Relaxed structures from a DFT study of W at the coincidence interface of Mo(001) with TiN(001)

They can include metastable forms and reference structures, such as a clean host or a free molecule. Learned potentials proposed many of the starting structures, and made any amorphous part.

A periodic cell (Mo73N36Ti36W), relaxed in r2SCAN with the first 26 atoms held:
146
Lattice="6.3013 6.3013 0 -6.3013 6.3013 0 -0.3913 -0.3913 23.6406" pbc="T T T"
Ti 0.128 2.231 19.224
N -2.032 6.373 19.151
Ti 2.118 4.221 19.257
N -4.114 4.291 19.339
Ti 0.077 6.375 19.267
Ti -2.03 8.482 19.267
Ti 2.101 8.51 19.252
Ti 0.106 10.506 19.252
Ti -2.035 4.213 19.351
N 0.045 4.298 19.352
N 4.235 4.281 19.358
N 2.178 6.338 19.358
Ti -4.191 6.37 19.351
Ti 4.269 6.372 19.354
N 0.043 8.448 19.354
N -4.107 8.45 19.352
N 0.029 0.049 19.465
N -2.054 2.132 19.465
Mo -3.588 4.816 21.495
Mo -0.289 4.812 21.5
Mo 2.977 5.08 21.509
Mo -3.592 8.115 21.5
Mo -0.277 8.128 21.508
Mo -0.518 1.585 21.584
Mo 3.044 7.966 21.555
Mo -0.438 11.449 21.555
Mo 0.066 2.171 0.99
Mo -3.09 5.318 0.977
Mo 0.053 5.321 0.971
Mo 3.192 5.297 0.979
Mo -3.084 8.459 0.974
Mo 0.046 8.453 0.972
Mo 3.189 8.469 0.995
Mo 0.062 11.596 0.994
Mo -1.524 3.744 2.525
Mo 1.63 3.737 2.517
Mo -4.666 6.884 2.525
Mo -1.522 6.886 2.509
Mo 1.621 6.884 2.526
Mo -1.524 10.029 2.526
Mo 1.627 10.035 2.534
Mo 4.777 6.884 2.573
Mo 0.053 2.162 4.115
Mo -3.098 5.311 4.132
Mo 0.052 5.32 4.126
Mo 3.201 5.309 4.133
Mo -3.091 8.461 4.129
Mo 0.051 8.461 4.137
Mo 3.194 8.462 4.137
Mo 0.053 11.603 4.136
Mo -1.531 3.744 5.668
Mo 1.635 3.745 5.666
Mo -4.669 6.878 5.667
Mo -1.527 6.884 5.694
Mo 1.63 6.883 5.695
Mo 4.766 6.875 5.684
Mo -1.527 10.041 5.697
Mo 1.628 10.038 5.698
Mo 0.05 2.161 7.186
Mo -3.098 5.314 7.285
Mo 0.049 5.348 7.284
Mo 3.202 5.306 7.282
Mo -3.063 8.462 7.284
Mo 0.048 8.46 7.253
Mo 3.164 8.461 7.284
Mo 0.05 11.577 7.284
Mo -1.405 3.613 8.738
Mo 1.502 3.615 8.737
Mo -4.799 7.009 8.735
Mo 4.895 7.012 8.742
Mo -1.615 6.797 8.875
Mo 1.72 6.79 8.869
Mo -1.618 10.129 8.873
Mo 1.723 10.133 8.868
Mo 0.059 8.467 9.986
Mo 0.043 2.156 10.549
Mo 0.061 5.682 10.633
Mo -2.745 8.465 10.616
W 2.825 8.461 10.646
Mo 0.058 11.251 10.624
Mo -2.171 4.387 11.002
Mo 2.285 4.394 10.998
Mo -4.019 6.229 10.995
Mo 4.132 6.233 11.01
Ti 0.065 8.463 12.535
N 0.061 6.352 12.823
N -2.052 8.462 12.819
N 2.176 8.46 12.816
N 0.059 10.573 12.837
N 0.058 2.157 12.892
Ti 0.058 0.115 12.98
Ti -1.98 2.16 12.984
Ti 2.102 2.163 12.983
Ti -4.2 4.208 13.005
Ti 0.061 4.203 12.984
N -2.042 4.266 13.024
N 2.163 4.264 13.028
N -4.14 6.36 13.019
Ti -1.982 6.424 12.994
Ti 2.106 6.413 13.007
N 4.26 6.358 13.036
Ti -1.982 10.503 13.005
Ti -2.037 4.256 15.048
Ti -4.147 6.363 15.047
N -2.044 6.36 15.04
Ti 0.062 6.39 15.044
Ti -2.012 8.466 15.046
N 0.062 8.464 15.03
N -2.053 2.16 15.091
Ti 0.059 2.162 15.124
N -4.139 4.264 15.068
N 0.058 4.274 15.077
Ti 2.156 4.256 15.066
N 4.26 4.265 15.069
N -6.242 6.351 15.09
N 2.164 6.362 15.069
Ti 4.267 6.365 15.067
N -4.128 8.46 15.076
Ti 2.134 8.464 15.062
Ti 0.06 10.535 15.069
Ti 0.042 0.057 17.246
Ti -2.046 2.144 17.246
N 0.057 2.16 17.192
Ti -4.126 4.278 17.179
N -2.044 4.25 17.207
Ti 0.039 4.283 17.197
N 2.16 4.262 17.185
Ti 4.262 4.287 17.197
N -4.154 6.361 17.207
Ti -2.048 6.356 17.184
N 0.066 6.365 17.18
Ti 2.184 6.364 17.196
N 4.263 6.366 17.227
Ti -4.123 8.443 17.196
N -2.039 8.471 17.18
Ti 0.048 8.45 17.2
N 2.16 8.464 17.18
N 0.06 10.563 17.183
Mo -1.914 6.493 22.946
Mo 1.24 3.344 22.989
Mo -1.911 3.368 23.026
Mo -5.04 6.496 23.026
Mo 1.221 6.497 22.988
Mo -1.908 9.628 22.988
Mo 1.231 9.637 22.999
Mo 4.382 6.487 23.176

A periodic cell (Mo73N36Ti36W), relaxed in r2SCAN with the first 26 atoms held:
146
Lattice="6.3013 6.3013 0 -6.3013 6.3013 0 -0.3913 -0.3913 23.6406" pbc="T T T"
Ti 0.128 2.231 19.224
N -2.032 6.373 19.151
Ti 2.118 4.221 19.257
N -4.114 4.291 19.339
Ti 0.077 6.375 19.267
Ti -2.03 8.482 19.267
Ti 2.101 8.51 19.252
Ti 0.106 10.506 19.252
Ti -2.035 4.213 19.351
N 0.045 4.298 19.352
N 4.235 4.281 19.358
N 2.178 6.338 19.358
Ti -4.191 6.37 19.351
Ti 4.269 6.372 19.354
N 0.043 8.448 19.354
N -4.107 8.45 19.352
N 0.029 0.049 19.465
N -2.054 2.132 19.465
Mo -3.588 4.816 21.495
Mo -0.289 4.812 21.5
Mo 2.977 5.08 21.509
Mo -3.592 8.115 21.5
Mo -0.277 8.128 21.508
Mo -0.518 1.585 21.584
Mo 3.044 7.966 21.555
Mo -0.438 11.449 21.555
Mo 0.068 2.171 0.989
Mo -3.088 5.318 0.977
Mo 0.055 5.321 0.971
Mo 3.194 5.297 0.978
Mo -3.082 8.459 0.973
Mo 0.048 8.453 0.972
Mo 3.191 8.469 0.994
Mo 0.064 11.596 0.993
Mo -1.521 3.744 2.525
Mo 1.633 3.736 2.517
Mo -4.662 6.883 2.524
Mo -1.519 6.886 2.508
Mo 1.624 6.883 2.526
Mo -1.521 10.028 2.525
Mo 1.63 10.034 2.533
Mo 4.78 6.883 2.571
Mo 0.057 2.162 4.113
Mo -3.095 5.31 4.131
Mo 0.055 5.319 4.126
Mo 3.205 5.308 4.131
Mo -3.087 8.46 4.128
Mo 0.054 8.459 4.137
Mo 3.197 8.461 4.135
Mo 0.056 11.602 4.135
Mo -1.527 3.743 5.666
Mo 1.64 3.744 5.665
Mo -4.664 6.876 5.665
Mo -1.523 6.883 5.694
Mo 1.634 6.882 5.696
Mo 4.771 6.875 5.68
Mo -1.523 10.039 5.697
Mo 1.632 10.037 5.696
Mo 0.058 2.161 7.18
Mo -3.095 5.309 7.284
Mo 0.056 5.347 7.285
Mo 3.205 5.305 7.278
Mo -3.058 8.46 7.284
Mo 0.053 8.458 7.255
Mo 3.166 8.461 7.28
Mo 0.057 11.571 7.281
Mo -1.395 3.611 8.735
Mo 1.506 3.609 8.737
Mo -4.794 7.008 8.734
Mo 4.907 7.011 8.726
Mo -1.612 6.794 8.872
Mo 1.73 6.789 8.875
Mo -1.615 10.134 8.877
Mo 1.727 10.129 8.867
Mo 0.057 8.46 9.983
Mo 0.034 2.132 10.552
Mo 0.06 5.68 10.626
Mo -2.736 8.463 10.617
Mo 2.836 8.462 10.636
Mo 0.059 11.242 10.634
Mo -2.171 4.392 10.995
Mo 2.287 4.393 11
Mo -4.012 6.232 10.996
W 4.137 6.239 11.013
Ti 0.063 8.465 12.545
N 0.059 6.352 12.826
N -2.052 8.462 12.822
N 2.17 8.463 12.842
N 0.06 10.573 12.842
N 0.057 2.159 12.895
Ti 0.065 0.117 12.979
Ti -1.985 2.168 12.98
Ti 2.103 2.164 12.984
Ti -4.201 4.203 13.008
Ti 0.06 4.204 12.985
N -2.044 4.266 13.019
N 2.161 4.264 13.028
N -4.139 6.36 13.019
Ti -1.981 6.423 12.994
Ti 2.095 6.422 13.006
N 4.257 6.36 13.027
Ti -1.982 10.498 13.004
Ti -2.038 4.256 15.048
Ti -4.148 6.365 15.048
N -2.044 6.36 15.04
Ti 0.061 6.389 15.047
Ti -2.014 8.466 15.047
N 0.06 8.464 15.033
N -2.054 2.161 15.089
Ti 0.058 2.162 15.123
N -4.14 4.265 15.069
N 0.057 4.275 15.077
Ti 2.155 4.257 15.065
N 4.259 4.266 15.07
N -6.243 6.351 15.09
N 2.163 6.363 15.071
Ti 4.265 6.367 15.06
N -4.129 8.461 15.076
Ti 2.132 8.464 15.07
Ti 0.058 10.536 15.07
Ti 0.041 0.057 17.246
Ti -2.046 2.143 17.246
N 0.057 2.16 17.191
N -2.044 4.25 17.207
Ti -4.126 4.279 17.179
Ti 0.039 4.283 17.197
N 2.159 4.263 17.185
Ti 4.261 4.288 17.198
N -4.155 6.361 17.208
Ti -2.049 6.356 17.184
N 0.066 6.365 17.181
Ti 2.184 6.364 17.197
N 4.263 6.367 17.225
Ti -4.123 8.443 17.196
N -2.039 8.471 17.181
Ti 0.046 8.45 17.201
N 2.159 8.464 17.183
N 0.059 10.563 17.183
Mo -1.913 6.493 22.946
Mo 1.241 3.345 22.989
Mo -1.91 3.367 23.026
Mo -5.038 6.496 23.025
Mo 1.222 6.498 22.988
Mo -1.907 9.628 22.988
Mo 1.232 9.636 22.999
Mo 4.383 6.487 23.175

A periodic cell (Mo73N36Ti36W), relaxed in r2SCAN with the first 26 atoms held:
146
Lattice="6.3013 6.3013 0 -6.3013 6.3013 0 -0.3913 -0.3913 23.6406" pbc="T T T"
Ti 0.128 2.231 19.224
N -2.032 6.373 19.151
Ti 2.118 4.221 19.257
N -4.114 4.291 19.339
Ti 0.077 6.375 19.267
Ti -2.03 8.482 19.267
Ti 2.101 8.51 19.252
Ti 0.106 10.506 19.252
Ti -2.035 4.213 19.351
N 0.045 4.298 19.352
N 4.235 4.281 19.358
N 2.178 6.338 19.358
Ti -4.191 6.37 19.351
Ti 4.269 6.372 19.354
N 0.043 8.448 19.354
N -4.107 8.45 19.352
N 0.029 0.049 19.465
N -2.054 2.132 19.465
Mo -3.588 4.816 21.495
Mo -0.289 4.812 21.5
Mo 2.977 5.08 21.509
Mo -3.592 8.115 21.5
Mo -0.277 8.128 21.508
Mo -0.518 1.585 21.584
Mo 3.044 7.966 21.555
Mo -0.438 11.449 21.555
Mo 0.069 2.172 0.989
Mo -3.086 5.319 0.977
Mo 0.056 5.323 0.971
Mo 3.195 5.298 0.979
Mo -3.08 8.46 0.973
Mo 0.05 8.454 0.972
Mo 3.192 8.47 0.994
Mo 0.066 11.598 0.994
Mo -1.519 3.745 2.525
Mo 1.635 3.738 2.516
Mo -4.661 6.885 2.525
Mo -1.516 6.888 2.508
Mo 1.626 6.885 2.526
Mo -1.519 10.031 2.525
Mo 1.632 10.036 2.534
Mo 4.782 6.885 2.572
Mo 0.06 2.164 4.113
Mo -3.092 5.312 4.131
Mo 0.058 5.322 4.126
Mo 3.207 5.311 4.131
Mo -3.084 8.463 4.128
Mo 0.058 8.463 4.137
Mo 3.2 8.464 4.136
Mo 0.059 11.605 4.136
Mo -1.524 3.746 5.667
Mo 1.643 3.747 5.662
Mo -4.661 6.879 5.665
Mo -1.519 6.886 5.691
Mo 1.638 6.886 5.696
Mo 4.774 6.878 5.683
Mo -1.519 10.043 5.697
Mo 1.636 10.04 5.699
Mo 0.059 2.163 7.18
Mo -3.088 5.316 7.284
Mo 3.212 5.313 7.278
Mo 0.059 5.356 7.282
Mo -3.049 8.464 7.281
Mo 0.057 8.462 7.254
Mo 3.174 8.464 7.283
Mo 0.061 11.579 7.285
Mo -1.388 3.618 8.735
Mo 1.511 3.615 8.721
Mo -4.786 7.015 8.734
Mo 4.913 7.017 8.742
Mo -1.607 6.799 8.872
Mo 1.73 6.787 8.875
Mo -1.616 10.133 8.877
Mo 1.733 10.135 8.866
Mo 0.072 8.474 9.982
Mo 0.081 2.179 10.551
Mo 0.061 5.693 10.644
Mo -2.721 8.465 10.636
Mo 2.849 8.463 10.618
Mo 0.061 11.254 10.617
Mo -2.177 4.386 10.995
W 2.281 4.386 11.008
Mo -4.018 6.226 10.996
Mo 4.13 6.232 11.004
Ti 0.058 8.461 12.544
N 0.056 6.352 12.828
N -2.053 8.459 12.825
N 2.169 8.46 12.839
N 0.057 10.573 12.84
N 0.053 2.155 12.895
Ti 0.057 0.114 12.981
Ti -1.989 2.16 12.982
Ti 2.099 2.156 12.983
Ti -4.205 4.198 13.006
Ti 0.052 4.2 12.983
N -2.047 4.263 13.018
N 2.162 4.264 13.023
N -4.142 6.357 13.019
Ti -1.986 6.419 12.996
Ti 2.102 6.429 13.006
N 4.258 6.36 13.031
Ti -1.975 10.505 13.004
Ti -2.04 4.254 15.048
Ti -4.15 6.362 15.048
N -2.046 6.359 15.04
Ti 0.06 6.388 15.043
Ti -2.015 8.465 15.043
N 0.059 8.463 15.033
N -2.055 2.16 15.089
Ti 0.059 2.162 15.123
N -4.141 4.264 15.069
N 0.056 4.274 15.077
Ti 2.153 4.256 15.06
N 4.259 4.265 15.07
N -6.244 6.35 15.09
N 2.162 6.362 15.07
Ti 4.264 6.366 15.065
N -4.13 8.46 15.077
Ti 2.13 8.464 15.073
Ti 0.058 10.535 15.073
Ti 0.041 0.057 17.246
Ti -2.047 2.143 17.245
N 0.056 2.16 17.191
N -2.044 4.25 17.207
Ti -4.126 4.279 17.179
Ti 0.039 4.282 17.197
N 2.159 4.262 17.183
Ti 4.26 4.287 17.198
N -4.155 6.361 17.208
Ti -2.049 6.356 17.184
N 0.065 6.365 17.18
Ti 2.183 6.363 17.197
N 4.262 6.366 17.226
Ti -4.123 8.443 17.197
Ti 0.046 8.45 17.201
N -2.04 8.47 17.18
N 2.159 8.463 17.184
N 0.059 10.563 17.184
Mo -1.912 6.494 22.946
Mo 1.242 3.345 22.989
Mo -1.909 3.368 23.026
Mo -5.038 6.497 23.026
Mo 1.223 6.498 22.988
Mo -1.906 9.629 22.988
Mo 1.233 9.637 22.999
Mo 4.384 6.488 23.175

A slab (Mo73N36Ti36W), relaxed in r2SCAN with the first 26 atoms held:
146
Lattice="6.3013 6.3013 0 -6.3013 6.3013 0 0 0 35.49" pbc="T T F"
Ti 0.128 2.231 12.841
N -2.032 6.373 12.768
Ti 2.118 4.221 12.874
Ti 0.077 6.375 12.884
Ti -2.03 8.482 12.884
Ti 2.101 8.51 12.869
Ti 0.106 10.506 12.869
Ti -2.035 4.213 12.968
N -4.114 4.291 12.956
N 0.045 4.298 12.969
N 4.235 4.281 12.975
N 2.178 6.338 12.975
Ti -4.191 6.37 12.968
Ti 4.269 6.372 12.971
N 0.043 8.448 12.971
N -4.107 8.45 12.969
N 0.029 0.049 13.082
N -2.054 2.132 13.082
Mo -3.588 4.816 15.112
Mo -0.289 4.812 15.117
Mo 2.977 5.08 15.126
Mo -3.592 8.115 15.117
Mo -0.277 8.128 15.126
Mo -0.518 1.585 15.201
Mo 3.044 7.966 15.172
Mo -0.438 11.449 15.172
N 0.052 2.156 6.526
N -2.043 4.259 6.495
N 2.16 4.264 6.509
N -4.146 6.362 6.495
N 0.057 6.361 6.499
N 4.258 6.361 6.512
N -2.044 8.463 6.499
N 2.162 8.458 6.517
N 0.053 10.567 6.518
Ti 0.056 0.059 6.685
Ti -2.045 2.161 6.684
Ti 2.158 2.158 6.675
Ti -4.143 4.263 6.677
Ti 0.055 4.262 6.675
Ti 4.256 4.261 6.679
Ti -2.044 6.361 6.652
Ti 2.158 6.361 6.679
Ti 0.055 8.46 6.673
N -2.045 6.36 8.646
N 0.056 0.06 8.691
N -2.043 2.16 8.691
Ti 0.06 2.164 8.717
N -4.142 4.264 8.68
Ti -2.045 4.257 8.668
N 0.053 4.262 8.674
Ti 2.15 4.254 8.69
N 4.258 4.261 8.679
Ti -4.149 6.361 8.668
Ti 0.061 6.362 8.677
N 2.158 6.362 8.679
Ti 4.259 6.363 8.692
N -4.143 8.458 8.674
Ti -2.043 8.465 8.676
N 0.055 8.46 8.669
Ti 2.152 8.468 8.702
Ti 0.063 10.556 8.701
Ti 0.039 0.058 10.83
Ti -2.046 2.143 10.833
N 0.057 2.161 10.809
N -2.043 4.249 10.832
Ti -4.12 4.285 10.791
Ti 0.038 4.279 10.782
N 2.155 4.259 10.808
Ti 4.254 4.294 10.809
Ti -2.057 6.348 10.798
N -4.156 6.362 10.831
N 0.064 6.363 10.81
Ti 2.19 6.358 10.807
Ti -4.126 8.443 10.782
N -2.042 8.47 10.811
Ti 0.046 8.452 10.769
N 2.159 8.463 10.813
N 0.058 10.563 10.813
N 4.263 6.367 10.853
Mo 1.24 3.347 16.614
Mo -1.915 6.49 16.564
Mo 1.222 6.498 16.614
Mo -1.908 9.628 16.61
Mo 1.23 9.637 16.625
Mo -1.911 3.365 16.652
Mo -5.041 6.496 16.652
Mo 4.382 6.487 16.807
Mo -3.483 4.923 18.234
Mo -0.34 4.93 18.229
Mo 2.799 4.906 18.233
Mo -3.478 8.067 18.232
Mo -0.346 8.06 18.227
Mo 2.792 8.077 18.246
Mo -0.33 11.2 18.25
Mo -0.328 1.778 18.259
Mo 1.236 3.343 19.793
Mo -1.915 3.351 19.803
Mo -5.058 6.491 19.8
Mo -1.916 6.494 19.769
Mo 1.227 6.49 19.797
Mo -1.919 9.636 19.788
Mo 1.234 9.642 19.807
Mo 4.386 6.491 19.855
Mo -0.34 1.767 21.393
Mo -3.491 4.917 21.382
Mo -0.341 4.918 21.38
Mo 2.807 4.915 21.385
Mo -3.491 8.067 21.384
Mo -0.346 8.066 21.375
Mo 2.81 8.068 21.384
Mo -0.34 11.216 21.39
Mo 1.233 3.345 22.943
Mo -5.069 6.49 22.946
Mo -1.916 6.492 22.95
Mo -1.919 3.341 22.959
Mo 1.234 6.495 22.977
Mo 4.382 6.492 22.976
Mo -1.917 9.643 22.953
Mo 1.233 9.638 22.98
Mo -0.364 1.768 24.529
Mo -3.489 4.9 24.527
Mo -0.347 4.933 24.527
Mo 2.809 4.929 24.526
Mo -3.469 8.066 24.529
Mo -0.334 8.066 24.511
Mo 2.797 8.067 24.512
Mo -0.346 11.201 24.527
Mo -1.941 3.332 26.144
Mo 1.233 3.351 26.068
W -5.069 6.482 26.064
Mo -1.901 6.5 26.141
Mo 4.362 6.5 26.146
Mo -1.895 9.632 26.138
Mo 1.231 6.509 26.176
Mo 1.233 9.626 26.181
Mo -0.473 8.059 27.527
Mo 2.921 8.061 27.524
Mo -0.275 4.829 27.593
Mo 2.735 4.815 27.595
Mo -3.554 5.002 27.601
Mo -0.281 11.307 27.602
Mo -0.255 1.773 27.654
Mo -3.577 8.07 27.653
Mo 1.229 3.361 28.996
Mo -5.068 6.479 28.987

A slab (Mo73N36Ti36W), relaxed in r2SCAN with the first 26 atoms held:
146
Lattice="6.3013 6.3013 0 -6.3013 6.3013 0 0 0 35.49" pbc="T T F"
Ti 0.128 2.231 12.841
N -2.032 6.373 12.768
Ti 2.118 4.221 12.874
Ti 0.077 6.375 12.884
Ti -2.03 8.482 12.884
Ti 2.101 8.51 12.869
Ti 0.106 10.506 12.869
Ti -2.035 4.213 12.968
N -4.114 4.291 12.956
N 0.045 4.298 12.969
N 4.235 4.281 12.975
N 2.178 6.338 12.975
Ti -4.191 6.37 12.968
Ti 4.269 6.372 12.971
N 0.043 8.448 12.971
N -4.107 8.45 12.969
N 0.029 0.049 13.082
N -2.054 2.132 13.082
Mo -3.588 4.816 15.112
Mo -0.289 4.812 15.117
Mo 2.977 5.08 15.126
Mo -3.592 8.115 15.117
Mo -0.277 8.128 15.126
Mo -0.518 1.585 15.201
Mo 3.044 7.966 15.172
Mo -0.438 11.449 15.172
N 0.052 2.156 6.526
N -2.043 4.259 6.495
N 2.16 4.264 6.509
N -4.146 6.362 6.495
N 0.057 6.361 6.499
N 4.258 6.361 6.512
N -2.044 8.463 6.499
N 2.162 8.458 6.517
N 0.053 10.567 6.518
Ti 0.056 0.059 6.685
Ti -2.045 2.161 6.684
Ti 2.158 2.158 6.675
Ti -4.143 4.263 6.677
Ti 0.055 4.262 6.675
Ti 4.256 4.261 6.679
Ti -2.044 6.361 6.652
Ti 2.158 6.361 6.679
Ti 0.055 8.46 6.673
N -2.045 6.36 8.646
N 0.056 0.06 8.691
N -2.043 2.16 8.691
Ti 0.06 2.164 8.717
N -4.142 4.264 8.68
Ti -2.045 4.257 8.668
N 0.053 4.262 8.674
Ti 2.15 4.254 8.69
N 4.258 4.261 8.679
Ti -4.149 6.361 8.668
Ti 0.061 6.362 8.677
N 2.158 6.363 8.679
Ti 4.259 6.363 8.692
N -4.143 8.458 8.674
Ti -2.043 8.465 8.676
N 0.055 8.46 8.669
Ti 2.152 8.468 8.702
Ti 0.063 10.556 8.701
Ti 0.039 0.058 10.831
Ti -2.046 2.143 10.833
N 0.057 2.161 10.809
N -2.043 4.249 10.832
Ti -4.121 4.285 10.791
Ti 0.038 4.279 10.782
N 2.155 4.259 10.808
Ti 4.254 4.294 10.809
Ti -2.057 6.348 10.799
N -4.156 6.362 10.831
N 0.064 6.363 10.81
Ti 2.19 6.358 10.807
Ti -4.126 8.443 10.782
N -2.042 8.47 10.811
Ti 0.046 8.452 10.769
N 2.159 8.463 10.813
N 0.058 10.563 10.813
N 4.263 6.367 10.853
Mo 1.241 3.346 16.614
Mo -1.914 6.49 16.564
Mo 1.223 6.498 16.614
Mo -1.908 9.627 16.61
Mo 1.231 9.636 16.625
Mo -1.91 3.365 16.652
Mo -5.041 6.495 16.653
Mo 4.382 6.487 16.807
Mo -3.483 4.923 18.234
Mo -0.34 4.929 18.23
Mo 2.799 4.905 18.232
Mo -3.477 8.067 18.231
Mo -0.345 8.06 18.227
Mo 2.793 8.077 18.246
Mo -0.329 11.2 18.25
Mo -0.327 1.778 18.258
Mo 1.237 3.342 19.793
Mo -1.914 3.35 19.803
Mo -5.058 6.491 19.8
Mo -1.915 6.493 19.769
Mo 1.228 6.489 19.796
Mo -1.918 9.635 19.788
Mo 1.235 9.642 19.806
Mo 4.387 6.49 19.855
Mo -0.34 1.767 21.393
Mo -3.49 4.916 21.381
Mo -0.34 4.918 21.38
Mo 2.808 4.914 21.384
Mo -3.49 8.066 21.384
Mo -0.344 8.065 21.375
Mo 2.81 8.067 21.384
Mo -0.339 11.215 21.39
Mo 1.234 3.341 22.943
Mo -5.068 6.489 22.945
Mo -1.917 6.49 22.949
Mo -1.918 3.339 22.959
Mo 1.235 6.493 22.977
Mo 4.385 6.49 22.975
Mo -1.916 9.642 22.953
Mo 1.234 9.639 22.978
Mo -0.363 1.766 24.529
Mo -3.488 4.899 24.528
Mo -0.346 4.932 24.527
Mo 2.81 4.927 24.525
Mo -3.469 8.064 24.529
Mo -0.333 8.065 24.51
Mo 2.798 8.067 24.511
Mo -0.345 11.199 24.527
Mo -1.939 3.329 26.143
Mo 1.234 3.349 26.067
Mo -5.068 6.478 26.067
Mo -1.898 6.498 26.141
Mo 4.361 6.498 26.145
Mo -1.895 9.629 26.137
W 1.232 6.507 26.168
Mo 1.234 9.622 26.18
Mo -0.47 8.061 27.531
Mo 2.924 8.064 27.529
Mo -0.252 1.766 27.649
Mo -0.273 4.825 27.599
Mo 2.735 4.812 27.601
Mo -3.561 5.009 27.595
Mo -3.579 8.062 27.648
Mo -0.274 11.313 27.595
Mo 1.231 3.354 28.995
Mo -5.068 6.475 28.99

A slab (Mo73N36Ti36W), relaxed in r2SCAN with the first 26 atoms held:
146
Lattice="6.3013 6.3013 0 -6.3013 6.3013 0 0 0 35.49" pbc="T T F"
Ti 0.128 2.231 12.841
N -2.032 6.373 12.768
Ti 2.118 4.221 12.874
Ti 0.077 6.375 12.884
Ti -2.03 8.482 12.884
Ti 2.101 8.51 12.869
Ti 0.106 10.506 12.869
Ti -2.035 4.213 12.968
N -4.114 4.291 12.956
N 0.045 4.298 12.969
N 4.235 4.281 12.975
N 2.178 6.338 12.975
Ti -4.191 6.37 12.968
Ti 4.269 6.372 12.971
N 0.043 8.448 12.971
N -4.107 8.45 12.969
N 0.029 0.049 13.082
N -2.054 2.132 13.082
Mo -3.588 4.816 15.112
Mo -0.289 4.812 15.117
Mo 2.977 5.08 15.126
Mo -3.592 8.115 15.117
Mo -0.277 8.128 15.126
Mo -0.518 1.585 15.201
Mo 3.044 7.966 15.172
Mo -0.438 11.449 15.172
N 0.052 2.156 6.526
N -2.043 4.259 6.495
N 2.16 4.264 6.509
N -4.146 6.362 6.495
N 0.057 6.362 6.499
N 4.257 6.362 6.512
N -2.044 8.463 6.499
N 2.162 8.458 6.517
N 0.053 10.567 6.518
Ti 0.056 0.06 6.685
Ti -2.045 2.161 6.684
Ti 2.157 2.159 6.675
Ti -4.143 4.263 6.677
Ti 0.055 4.263 6.675
Ti 4.256 4.261 6.679
Ti -2.045 6.361 6.652
Ti 2.158 6.36 6.679
Ti 0.055 8.46 6.673
N -2.045 6.361 8.646
N 0.056 0.061 8.691
N -2.043 2.16 8.691
Ti 0.06 2.164 8.717
N 2.158 2.157 8.674
N -4.142 4.264 8.68
Ti -2.045 4.257 8.668
N 0.053 4.263 8.674
Ti 2.15 4.254 8.69
N 4.258 4.261 8.679
Ti -4.149 6.361 8.668
Ti 0.061 6.362 8.677
N 2.157 6.363 8.679
Ti 4.259 6.363 8.692
Ti -2.043 8.465 8.676
N 0.055 8.46 8.669
Ti 2.152 8.468 8.702
Ti 0.062 10.557 8.701
Ti 0.039 0.058 10.831
Ti -2.046 2.143 10.833
N 0.057 2.162 10.809
N -2.043 4.249 10.832
Ti -4.121 4.285 10.791
Ti 0.038 4.279 10.782
N 2.155 4.259 10.808
Ti 4.254 4.294 10.809
Ti -2.057 6.348 10.799
N -4.156 6.362 10.831
N 0.064 6.363 10.81
Ti 2.19 6.358 10.807
Ti -4.126 8.443 10.782
N -2.042 8.471 10.811
Ti 0.046 8.452 10.769
N 2.158 8.463 10.813
N 0.058 10.563 10.813
N 4.263 6.367 10.853
Mo 1.239 3.346 16.614
Mo -1.916 6.49 16.564
Mo 1.221 6.497 16.614
Mo -1.909 9.627 16.61
Mo 1.229 9.636 16.625
Mo -1.912 3.365 16.652
Mo -5.042 6.494 16.652
Mo 4.381 6.486 16.806
Mo -3.486 4.921 18.234
Mo -0.343 4.928 18.229
Mo 2.796 4.904 18.232
Mo -3.48 8.065 18.231
Mo -0.348 8.059 18.227
Mo 2.79 8.075 18.247
Mo -0.332 11.198 18.25
Mo -0.33 1.776 18.259
Mo -1.918 3.348 19.802
Mo 1.233 3.34 19.793
Mo -5.062 6.489 19.8
Mo -1.919 6.491 19.769
Mo 1.224 6.487 19.797
Mo -1.922 9.633 19.788
Mo 1.231 9.64 19.806
Mo 4.383 6.489 19.853
Mo -0.345 1.764 21.391
Mo -3.495 4.913 21.382
Mo -0.346 4.915 21.38
Mo 2.803 4.911 21.384
Mo -3.495 8.063 21.384
Mo -0.35 8.062 21.376
Mo 2.805 8.064 21.385
Mo -0.344 11.212 21.39
Mo 1.229 3.34 22.942
Mo -5.073 6.485 22.943
Mo -1.924 3.336 22.957
Mo -1.921 6.487 22.952
Mo 1.229 6.491 22.979
Mo 4.378 6.487 22.972
Mo -1.922 9.638 22.956
Mo 1.227 9.635 22.981
Mo -0.368 1.762 24.524
Mo -3.497 4.898 24.527
Mo -0.353 4.934 24.526
Mo 2.802 4.923 24.524
Mo -3.472 8.06 24.527
Mo -0.341 8.061 24.512
Mo 2.787 8.062 24.515
Mo -0.351 11.192 24.526
Mo -1.945 3.328 26.131
Mo 1.231 3.348 26.064
Mo -5.07 6.473 26.064
Mo -1.905 6.495 26.146
Mo 4.355 6.494 26.132
Mo -1.902 9.626 26.144
Mo 1.22 6.505 26.181
Mo 1.221 9.618 26.183
Mo -0.46 8.059 27.525
Mo 2.971 8.061 27.542
W -0.278 1.763 27.635
Mo -0.295 4.803 27.598
Mo 2.716 4.812 27.593
Mo -3.583 5.001 27.593
Mo -0.294 11.326 27.6
Mo -3.596 8.06 27.651
Mo 1.216 3.351 29.002
Mo -5.083 6.472 29
